Relaxed structures: Mg(OH)2 on WSSe

In the stack, the two sheets are strained by up to about 3% to share a cell.

The stack (H14Mg7O14S7Se7W7), relaxed in r2SCAN+rVV10:
56
Lattice="8.4105 0 0 -4.2053 7.2837 0 0 0 23.7086" pbc="T T F"
S 3.605 0.694 6.98
S 0.601 1.734 6.98
S 6.008 2.774 6.98
S 3.004 3.814 6.98
S 0.001 4.855 6.979
S -3.004 5.896 6.98
S 2.403 6.936 6.981
W 8.41 0 8.531
W 5.407 1.04 8.532
W 2.403 2.08 8.532
W -0.601 3.122 8.531
W 4.806 4.16 8.53
W 1.802 5.2 8.531
W -1.199 6.243 8.529
Se -3.001 5.897 10.245
Se 3.605 0.694 10.256
Se 0.597 1.735 10.253
Se 6.009 2.775 10.258
Se 3.005 3.812 10.256
Se 0.001 4.856 10.258
Se 2.402 6.933 10.253
H 6.917 0.516 12.733
H 1.512 1.557 12.733
H 4.516 2.597 12.73
H -0.892 3.638 12.727
H 2.114 4.676 12.729
H -3.294 5.718 12.739
H -0.291 6.762 12.73
O 6.919 0.524 13.693
O 1.52 1.555 13.694
O 4.512 2.598 13.691
O -0.892 3.639 13.688
O 2.108 4.68 13.69
O -3.301 5.716 13.699
O -0.288 6.758 13.69
Mg 0.309 0.172 14.704
Mg 3.323 1.212 14.721
Mg 6.313 2.266 14.72
Mg 0.907 3.289 14.711
Mg 3.904 4.329 14.722
Mg -1.494 5.384 14.705
Mg 1.515 6.412 14.705
O 5.119 0.864 15.737
O -0.292 1.904 15.735
O 2.713 2.943 15.738
O 5.714 3.987 15.736
O 0.309 5.025 15.734
O 3.315 6.066 15.735
O -2.092 7.11 15.735
H 5.117 0.862 16.697
H -0.29 1.903 16.696
H 2.712 2.944 16.699
H 5.718 3.985 16.697
H 0.31 5.025 16.695
H 3.314 6.067 16.696
H -2.094 7.105 16.696
